Relaxed surfaces of IrSe2 (P-3m1)

Miller indices refer to the conventional cell with roughly a = 3.7 Å, c = 5.0 Å. A slab's termination, or an adsorbate's site, needn't be the most stable one. Unless it was free, the lattice is the bulk crystal's, which may come from another functional.

A (0001) slab (3 Ir and 6 Se atoms), relaxed in r2SCAN:
9
Lattice="3.6877 0 0 -1.8438 3.1936 0 0 0 27.2738" pbc="T T F"
Se 1.844 1.065 7.168
Ir 0 0 8.465
Se 0 2.129 9.764
Se 1.844 1.065 12.344
Ir 0 0 13.637
Se 0 2.129 14.93
Se 1.844 1.065 17.51
Ir 0 0 18.809
Se 0 2.129 20.106
